Relaxed structures from a DFT study of the etch step *CuBr + *Br → CuBr2(g) (the Cu is an adatom, and takes Br from the terrace) on Cu(100) with 3.9 Br per nm² on its terrace

They can include metastable forms and reference structures, such as a clean host or a free molecule. Learned potentials proposed many of the starting structures, and made any amorphous part.

A slab (Br5Cu65), relaxed in r2SCAN+rVV10 with the first 32 atoms held:
70
Lattice="10.07 0 0 0 10.07 0 0 0 20" pbc="T T F"
Cu 1.259 1.259 6
Cu 3.776 1.259 6
Cu 6.294 1.259 6
Cu 8.811 1.259 6
Cu 1.259 3.776 6
Cu 3.776 3.776 6
Cu 6.294 3.776 6
Cu 8.811 3.776 6
Cu 1.259 6.294 6
Cu 3.776 6.294 6
Cu 6.294 6.294 6
Cu 8.811 6.294 6
Cu 1.259 8.811 6
Cu 3.776 8.811 6
Cu 6.294 8.811 6
Cu 8.811 8.811 6
Cu 0 0 7.78
Cu 2.518 0 7.78
Cu 5.035 0 7.78
Cu 7.552 0 7.78
Cu 0 2.518 7.78
Cu 2.518 2.518 7.78
Cu 5.035 2.518 7.78
Cu 7.552 2.518 7.78
Cu 0 5.035 7.78
Cu 2.518 5.035 7.78
Cu 5.035 5.035 7.78
Cu 7.552 5.035 7.78
Cu 0 7.552 7.78
Cu 2.518 7.552 7.78
Cu 5.035 7.552 7.78
Cu 7.552 7.552 7.78
Cu 6.294 1.232 9.515
Cu 3.75 1.242 9.577
Cu 8.836 1.242 9.577
Cu 1.259 1.262 9.562
Cu 1.258 3.811 9.567
Cu 3.758 3.798 9.559
Cu 6.293 3.806 9.58
Cu 8.829 3.798 9.559
Cu 1.259 6.304 9.614
Cu 3.766 6.287 9.587
Cu 6.294 6.292 9.584
Cu 8.821 6.287 9.586
Cu 1.258 8.792 9.572
Cu 3.784 8.811 9.588
Cu 6.294 8.788 9.61
Cu 8.803 8.811 9.588
Cu 4.991 2.495 11.214
Cu 7.596 2.494 11.215
Cu 2.552 0.027 11.334
Cu 10.035 0.027 11.334
Cu 2.541 2.516 11.322
Cu 10.047 2.516 11.321
Cu 5.051 7.574 11.348
Cu 7.536 7.573 11.348
Cu 5.039 0.006 11.36
Cu 7.549 0.004 11.361
Cu 2.521 5.046 11.392
Cu 5.059 4.969 11.407
Cu 7.528 4.969 11.406
Cu 10.065 5.047 11.392
Cu 0.002 7.569 11.394
Cu 2.516 7.569 11.394
Cu 6.293 3.437 12.92
Br 1.259 3.539 13.203
Br 3.971 6.364 13.232
Br 8.616 6.361 13.232
Br 1.258 9.145 13.215
Br 6.302 0.966 13.47

A slab (Br5Cu65), relaxed in r2SCAN+rVV10 with the first 32 atoms held:
70
Lattice="10.07 0 0 0 10.07 0 0 0 20" pbc="T T F"
Cu 1.259 1.259 6
Cu 3.776 1.259 6
Cu 6.294 1.259 6
Cu 8.811 1.259 6
Cu 1.259 3.776 6
Cu 3.776 3.776 6
Cu 6.294 3.776 6
Cu 8.811 3.776 6
Cu 1.259 6.294 6
Cu 3.776 6.294 6
Cu 6.294 6.294 6
Cu 8.811 6.294 6
Cu 1.259 8.811 6
Cu 3.776 8.811 6
Cu 6.294 8.811 6
Cu 8.811 8.811 6
Cu 0 0 7.78
Cu 2.518 0 7.78
Cu 5.035 0 7.78
Cu 7.552 0 7.78
Cu 0 2.518 7.78
Cu 2.518 2.518 7.78
Cu 5.035 2.518 7.78
Cu 7.552 2.518 7.78
Cu 0 5.035 7.78
Cu 2.518 5.035 7.78
Cu 5.035 5.035 7.78
Cu 7.552 5.035 7.78
Cu 0 7.552 7.78
Cu 2.518 7.552 7.78
Cu 5.035 7.552 7.78
Cu 7.552 7.552 7.78
Cu 3.78 1.248 9.571
Cu 1.259 1.265 9.571
Cu 6.299 1.29 9.572
Cu 8.819 1.271 9.591
Cu 1.246 3.757 9.574
Cu 3.779 3.756 9.603
Cu 6.31 3.778 9.584
Cu 8.8 3.767 9.586
Cu 1.245 6.277 9.561
Cu 3.777 6.303 9.551
Cu 6.3 6.291 9.562
Cu 8.797 6.288 9.563
Cu 1.276 8.804 9.563
Cu 3.779 8.807 9.62
Cu 6.294 8.821 9.565
Cu 8.797 8.839 9.597
Cu 5.024 0.007 11.331
Cu 7.584 0.004 11.345
Cu 2.477 5.028 11.279
Cu 5.049 5.043 11.308
Cu 0.002 5.078 11.335
Cu 5.002 7.581 11.331
Cu 7.594 7.588 11.34
Cu 10.064 7.563 11.257
Cu 2.545 9.996 11.348
Cu 0.02 2.501 11.381
Cu 2.545 2.492 11.374
Cu 7.544 2.529 11.395
Cu 5.017 2.563 11.413
Cu 7.54 5.062 11.386
Cu 2.486 7.509 11.374
Cu 10.068 10.033 11.351
Cu 3.715 3.938 12.966
Br 6.265 1.029 13.221
Br 1.391 1.05 13.225
Br 8.917 3.866 13.195
Br 6.271 6.608 13.211
Br 2.451 5.915 13.639

A slab (Br5Cu65), relaxed in r2SCAN+rVV10 with the first 32 atoms held:
70
Lattice="10.07 0 0 0 10.07 0 0 0 20" pbc="T T F"
Cu 1.259 1.259 6
Cu 3.776 1.259 6
Cu 6.294 1.259 6
Cu 8.811 1.259 6
Cu 1.259 3.776 6
Cu 3.776 3.776 6
Cu 6.294 3.776 6
Cu 8.811 3.776 6
Cu 1.259 6.294 6
Cu 3.776 6.294 6
Cu 6.294 6.294 6
Cu 8.811 6.294 6
Cu 1.259 8.811 6
Cu 3.776 8.811 6
Cu 6.294 8.811 6
Cu 8.811 8.811 6
Cu 0 0 7.78
Cu 2.518 0 7.78
Cu 5.035 0 7.78
Cu 7.552 0 7.78
Cu 0 2.518 7.78
Cu 2.518 2.518 7.78
Cu 5.035 2.518 7.78
Cu 7.552 2.518 7.78
Cu 0 5.035 7.78
Cu 2.518 5.035 7.78
Cu 5.035 5.035 7.78
Cu 7.552 5.035 7.78
Cu 0 7.552 7.78
Cu 2.518 7.552 7.78
Cu 5.035 7.552 7.78
Cu 7.552 7.552 7.78
Cu 6.281 1.241 9.523
Cu 3.752 1.245 9.58
Cu 1.259 1.26 9.563
Cu 8.84 1.254 9.569
Cu 1.252 3.81 9.567
Cu 3.765 3.786 9.567
Cu 6.285 3.799 9.591
Cu 8.827 3.799 9.562
Cu 1.258 6.304 9.612
Cu 3.767 6.291 9.581
Cu 6.302 6.294 9.581
Cu 8.826 6.285 9.594
Cu 1.262 8.791 9.573
Cu 3.785 8.815 9.591
Cu 6.28 8.792 9.607
Cu 8.822 8.793 9.565
Cu 7.581 2.481 11.231
Cu 2.548 0.019 11.33
Cu 7.563 0.002 11.265
Cu 10.032 0.027 11.333
Cu 2.511 2.511 11.313
Cu 4.983 2.491 11.268
Cu 10.028 2.513 11.333
Cu 7.538 7.59 11.347
Cu 5.069 0.008 11.391
Cu 0.007 5.049 11.398
Cu 2.529 5.04 11.385
Cu 5.062 4.999 11.376
Cu 7.537 4.967 11.405
Cu 0.005 7.574 11.399
Cu 2.519 7.559 11.392
Cu 5.053 7.587 11.354
Cu 6.295 3.51 12.928
Br 1.264 3.558 13.197
Br 3.997 6.337 13.231
Br 8.62 6.372 13.227
Br 1.275 9.119 13.208
Br 5.276 1.414 13.625

A slab (Br3Cu64), relaxed in r2SCAN+rVV10 with the first 32 atoms held:
67
Lattice="10.07 0 0 0 10.07 0 0 0 20" pbc="T T F"
Cu 1.259 1.259 6
Cu 3.776 1.259 6
Cu 6.294 1.259 6
Cu 8.811 1.259 6
Cu 1.259 3.776 6
Cu 3.776 3.776 6
Cu 6.294 3.776 6
Cu 8.811 3.776 6
Cu 1.259 6.294 6
Cu 3.776 6.294 6
Cu 6.294 6.294 6
Cu 8.811 6.294 6
Cu 1.259 8.811 6
Cu 3.776 8.811 6
Cu 6.294 8.811 6
Cu 8.811 8.811 6
Cu 0 0 7.78
Cu 2.518 0 7.78
Cu 5.035 0 7.78
Cu 7.552 0 7.78
Cu 0 2.518 7.78
Cu 2.518 2.518 7.78
Cu 5.035 2.518 7.78
Cu 7.552 2.518 7.78
Cu 0 5.035 7.78
Cu 2.518 5.035 7.78
Cu 5.035 5.035 7.78
Cu 7.552 5.035 7.78
Cu 0 7.552 7.78
Cu 2.518 7.552 7.78
Cu 5.035 7.552 7.78
Cu 7.552 7.552 7.78
Cu 6.288 1.259 9.539
Cu 1.246 1.258 9.587
Cu 3.737 1.259 9.589
Cu 8.826 1.259 9.598
Cu 1.27 3.785 9.566
Cu 3.77 3.789 9.581
Cu 6.279 3.791 9.577
Cu 8.821 3.772 9.56
Cu 1.281 6.294 9.602
Cu 3.768 6.294 9.587
Cu 6.285 6.294 9.567
Cu 8.852 6.294 9.59
Cu 1.27 8.802 9.566
Cu 3.769 8.798 9.582
Cu 6.279 8.797 9.577
Cu 8.821 8.816 9.56
Cu 5.033 0.024 11.287
Cu 10.009 0.013 11.346
Cu 5.034 2.496 11.287
Cu 7.515 2.518 11.286
Cu 10.011 2.506 11.345
Cu 7.576 5.036 11.281
Cu 7.576 7.551 11.28
Cu 7.514 10.068 11.286
Cu 2.541 0.013 11.351
Cu 2.543 2.502 11.351
Cu 2.532 5.029 11.391
Cu 5.092 4.989 11.361
Cu 10.055 5.051 11.355
Cu 10.055 7.537 11.355
Cu 2.533 7.554 11.392
Cu 5.093 7.602 11.361
Br 1.176 3.639 13.189
Br 4.017 6.298 13.203
Br 1.172 8.948 13.19

A slab (Br3Cu64), relaxed in r2SCAN+rVV10 with the first 32 atoms held:
67
Lattice="10.07 0 0 0 10.07 0 0 0 20" pbc="T T F"
Cu 1.259 1.259 6
Cu 3.776 1.259 6
Cu 6.294 1.259 6
Cu 8.811 1.259 6
Cu 1.259 3.776 6
Cu 3.776 3.776 6
Cu 6.294 3.776 6
Cu 8.811 3.776 6
Cu 1.259 6.294 6
Cu 3.776 6.294 6
Cu 6.294 6.294 6
Cu 8.811 6.294 6
Cu 1.259 8.811 6
Cu 3.776 8.811 6
Cu 6.294 8.811 6
Cu 8.811 8.811 6
Cu 0 0 7.78
Cu 2.518 0 7.78
Cu 5.035 0 7.78
Cu 7.552 0 7.78
Cu 0 2.518 7.78
Cu 2.518 2.518 7.78
Cu 5.035 2.518 7.78
Cu 7.552 2.518 7.78
Cu 0 5.035 7.78
Cu 2.518 5.035 7.78
Cu 5.035 5.035 7.78
Cu 7.552 5.035 7.78
Cu 0 7.552 7.78
Cu 2.518 7.552 7.78
Cu 5.035 7.552 7.78
Cu 7.552 7.552 7.78
Cu 8.812 3.776 9.55
Cu 3.775 8.81 9.54
Cu 1.272 1.247 9.611
Cu 6.28 1.245 9.615
Cu 8.811 1.245 9.562
Cu 3.778 1.266 9.582
Cu 1.273 3.778 9.561
Cu 3.777 3.775 9.56
Cu 6.282 3.776 9.563
Cu 1.272 6.308 9.615
Cu 3.777 6.284 9.582
Cu 6.281 6.307 9.613
Cu 8.813 6.308 9.563
Cu 1.251 8.811 9.582
Cu 6.301 8.812 9.582
Cu 8.811 8.811 9.559
Cu 2.505 0.011 11.341
Cu 5.045 0.009 11.342
Cu 7.571 2.534 11.286
Cu 10.054 2.535 11.285
Cu 7.572 5.018 11.286
Cu 10.056 5.019 11.285
Cu 2.505 7.539 11.343
Cu 5.045 7.54 11.341
Cu 0.012 0.034 11.352
Cu 7.541 0.033 11.353
Cu 2.484 2.504 11.352
Cu 5.068 2.505 11.357
Cu 2.486 5.045 11.352
Cu 5.071 5.048 11.353
Cu 0.01 7.522 11.354
Cu 7.537 7.52 11.352
Br 3.779 3.777 13.183
Br 3.77 8.806 13.183
Br 8.805 8.806 13.184

A slab (Br3Cu64), relaxed in r2SCAN+rVV10 with the first 32 atoms held:
67
Lattice="10.07 0 0 0 10.07 0 0 0 20" pbc="T T F"
Cu 1.259 1.259 6
Cu 3.776 1.259 6
Cu 6.294 1.259 6
Cu 8.811 1.259 6
Cu 1.259 3.776 6
Cu 3.776 3.776 6
Cu 6.294 3.776 6
Cu 8.811 3.776 6
Cu 1.259 6.294 6
Cu 3.776 6.294 6
Cu 6.294 6.294 6
Cu 8.811 6.294 6
Cu 1.259 8.811 6
Cu 3.776 8.811 6
Cu 6.294 8.811 6
Cu 8.811 8.811 6
Cu 0 0 7.78
Cu 2.518 0 7.78
Cu 5.035 0 7.78
Cu 7.552 0 7.78
Cu 0 2.518 7.78
Cu 2.518 2.518 7.78
Cu 5.035 2.518 7.78
Cu 7.552 2.518 7.78
Cu 0 5.035 7.78
Cu 2.518 5.035 7.78
Cu 5.035 5.035 7.78
Cu 7.552 5.035 7.78
Cu 0 7.552 7.78
Cu 2.518 7.552 7.78
Cu 5.035 7.552 7.78
Cu 7.552 7.552 7.78
Cu 1.253 3.777 9.543
Cu 6.302 3.776 9.544
Cu 3.776 8.809 9.547
Cu 8.811 8.811 9.536
Cu 1.271 1.254 9.582
Cu 3.778 1.269 9.608
Cu 6.281 1.252 9.584
Cu 8.811 1.293 9.589
Cu 3.777 3.776 9.577
Cu 8.813 3.776 9.601
Cu 1.272 6.301 9.584
Cu 3.776 6.281 9.609
Cu 6.28 6.3 9.584
Cu 8.812 6.261 9.589
Cu 1.273 8.811 9.573
Cu 6.279 8.812 9.573
Cu 2.484 0.016 11.349
Cu 2.531 2.505 11.34
Cu 5.022 2.507 11.342
Cu 2.532 5.044 11.342
Cu 5.025 5.045 11.339
Cu 7.57 7.57 11.285
Cu 10.048 7.571 11.284
Cu 7.572 10.052 11.284
Cu 10.053 10.053 11.286
Cu 5.066 0.014 11.351
Cu 7.564 2.481 11.355
Cu 10.065 2.479 11.352
Cu 7.562 5.073 11.352
Cu 10.063 5.076 11.351
Cu 2.481 7.536 11.352
Cu 5.068 7.535 11.354
Br 1.243 3.789 13.18
Br 6.315 3.772 13.18
Br 3.772 8.798 13.175

A slab (Br5Cu65), relaxed in r2SCAN+rVV10 with the first 32 atoms held:
70
Lattice="10.07 0 0 0 10.07 0 0 0 20" pbc="T T F"
Cu 1.259 1.259 6
Cu 3.776 1.259 6
Cu 6.294 1.259 6
Cu 8.811 1.259 6
Cu 1.259 3.776 6
Cu 3.776 3.776 6
Cu 6.294 3.776 6
Cu 8.811 3.776 6
Cu 1.259 6.294 6
Cu 3.776 6.294 6
Cu 6.294 6.294 6
Cu 8.811 6.294 6
Cu 1.259 8.811 6
Cu 3.776 8.811 6
Cu 6.294 8.811 6
Cu 8.811 8.811 6
Cu 0 0 7.78
Cu 2.518 0 7.78
Cu 5.035 0 7.78
Cu 7.552 0 7.78
Cu 0 2.518 7.78
Cu 2.518 2.518 7.78
Cu 5.035 2.518 7.78
Cu 7.552 2.518 7.78
Cu 0 5.035 7.78
Cu 2.518 5.035 7.78
Cu 5.035 5.035 7.78
Cu 7.552 5.035 7.78
Cu 0 7.552 7.78
Cu 2.518 7.552 7.78
Cu 5.035 7.552 7.78
Cu 7.552 7.552 7.78
Cu 3.77 1.263 9.55
Cu 8.813 3.773 9.544
Cu 3.745 6.294 9.55
Cu 6.292 8.843 9.549
Cu 8.819 1.233 9.605
Cu 1.257 1.261 9.593
Cu 6.316 1.265 9.598
Cu 1.286 3.769 9.606
Cu 3.788 3.778 9.578
Cu 6.298 3.769 9.6
Cu 1.25 6.272 9.598
Cu 6.314 6.275 9.573
Cu 8.82 6.293 9.601
Cu 1.256 8.818 9.551
Cu 3.745 8.841 9.566
Cu 8.81 8.799 9.578
Cu 4.99 7.597 11.181
Cu 5.039 -0.001 11.333
Cu 10.055 0.003 11.346
Cu 0.03 2.489 11.345
Cu 2.515 2.534 11.348
Cu 5.078 2.54 11.34
Cu 0.033 5.022 11.347
Cu 5.05 5.044 11.334
Cu 2.517 7.549 11.337
Cu 7.542 7.539 11.336
Cu 10.044 7.508 11.341
Cu 2.513 0.007 11.379
Cu 7.565 2.486 11.35
Cu 2.537 5.04 11.377
Cu 7.534 5.055 11.389
Cu 7.547 10.051 11.375
Cu 6.078 6.505 12.996
Br 3.878 1.365 13.185
Br 8.824 3.766 13.194
Br 1.151 8.705 13.186
Br 4.018 5.405 13.616
Br 7.183 8.561 13.62

A slab (Br5Cu65), relaxed in r2SCAN+rVV10 with the first 32 atoms held:
70
Lattice="10.07 0 0 0 10.07 0 0 0 20" pbc="T T F"
Cu 1.259 1.259 6
Cu 3.776 1.259 6
Cu 6.294 1.259 6
Cu 8.811 1.259 6
Cu 1.259 3.776 6
Cu 3.776 3.776 6
Cu 6.294 3.776 6
Cu 8.811 3.776 6
Cu 1.259 6.294 6
Cu 3.776 6.294 6
Cu 6.294 6.294 6
Cu 8.811 6.294 6
Cu 1.259 8.811 6
Cu 3.776 8.811 6
Cu 6.294 8.811 6
Cu 8.811 8.811 6
Cu 0 0 7.78
Cu 2.518 0 7.78
Cu 5.035 0 7.78
Cu 7.552 0 7.78
Cu 0 2.518 7.78
Cu 2.518 2.518 7.78
Cu 5.035 2.518 7.78
Cu 7.552 2.518 7.78
Cu 0 5.035 7.78
Cu 2.518 5.035 7.78
Cu 5.035 5.035 7.78
Cu 7.552 5.035 7.78
Cu 0 7.552 7.78
Cu 2.518 7.552 7.78
Cu 5.035 7.552 7.78
Cu 7.552 7.552 7.78
Cu 1.26 8.81 9.531
Cu 3.767 1.247 9.618
Cu 1.262 1.265 9.575
Cu 6.277 1.253 9.568
Cu 8.819 1.252 9.606
Cu 1.259 3.776 9.556
Cu 3.772 3.76 9.569
Cu 6.296 3.776 9.579
Cu 8.817 3.792 9.569
Cu 1.254 6.287 9.576
Cu 3.77 6.301 9.605
Cu 6.31 6.299 9.567
Cu 8.825 6.306 9.621
Cu 3.782 8.815 9.577
Cu 6.293 8.812 9.556
Cu 8.806 8.807 9.577
Cu 7.569 0.033 11.343
Cu 10.054 0.018 11.334
Cu 7.554 2.517 11.287
Cu 10.04 2.501 11.343
Cu 2.551 5.048 11.341
Cu 5.035 5.037 11.288
Cu 2.535 7.533 11.337
Cu 5.02 7.521 11.342
Cu 0.005 7.56 11.329
Cu 2.51 10.063 11.326
Cu 5.015 0.001 11.357
Cu 2.519 2.497 11.356
Cu 5.029 2.512 11.375
Cu 7.559 5.042 11.373
Cu 0.001 5.054 11.358
Cu 7.57 7.552 11.358
Cu 6.295 3.777 13.06
Br 1.259 3.776 13.158
Br 1.257 8.804 13.179
Br 6.301 8.815 13.16
Br 4.738 2.221 13.808
Br 7.856 5.333 13.805

A slab (Br5Cu65), relaxed in r2SCAN+rVV10 with the first 32 atoms held:
70
Lattice="10.07 0 0 0 10.07 0 0 0 20" pbc="T T F"
Cu 1.259 1.259 6
Cu 3.776 1.259 6
Cu 6.294 1.259 6
Cu 8.811 1.259 6
Cu 1.259 3.776 6
Cu 3.776 3.776 6
Cu 6.294 3.776 6
Cu 8.811 3.776 6
Cu 1.259 6.294 6
Cu 3.776 6.294 6
Cu 6.294 6.294 6
Cu 8.811 6.294 6
Cu 1.259 8.811 6
Cu 3.776 8.811 6
Cu 6.294 8.811 6
Cu 8.811 8.811 6
Cu 0 0 7.78
Cu 2.518 0 7.78
Cu 5.035 0 7.78
Cu 7.552 0 7.78
Cu 0 2.518 7.78
Cu 2.518 2.518 7.78
Cu 5.035 2.518 7.78
Cu 7.552 2.518 7.78
Cu 0 5.035 7.78
Cu 2.518 5.035 7.78
Cu 5.035 5.035 7.78
Cu 7.552 5.035 7.78
Cu 0 7.552 7.78
Cu 2.518 7.552 7.78
Cu 5.035 7.552 7.78
Cu 7.552 7.552 7.78
Cu 1.254 6.314 9.535
Cu 6.295 1.245 9.6
Cu 8.798 1.246 9.556
Cu 1.253 1.264 9.572
Cu 3.789 1.252 9.555
Cu 6.282 3.749 9.607
Cu 1.255 3.759 9.579
Cu 3.792 3.773 9.565
Cu 8.801 3.769 9.554
Cu 3.798 6.302 9.594
Cu 6.289 6.285 9.575
Cu 8.804 6.322 9.592
Cu 1.253 8.843 9.596
Cu 3.781 8.811 9.579
Cu 6.297 8.817 9.577
Cu 8.816 8.812 9.596
Cu 2.482 5.029 11.246
Cu 0.003 0.005 11.34
Cu 2.503 0.005 11.33
Cu 7.549 2.526 11.343
Cu 0.014 2.582 11.335
Cu 2.498 2.565 11.327
Cu 7.571 5.018 11.297
Cu 10.054 5.052 11.27
Cu 2.519 7.577 11.32
Cu 5.047 2.503 11.361
Cu 5.037 5.004 11.396
Cu 5.017 7.52 11.355
Cu 7.599 7.505 11.355
Cu 0.019 7.553 11.37
Cu 5.031 10.054 11.383
Cu 7.553 10.062 11.388
Cu 3.604 6.236 13.054
Br 3.601 1.305 13.176
Br 8.967 1.371 13.195
Br 6.334 8.631 13.2
Br 1.605 7.392 13.636
Br 5.289 4.824 13.831
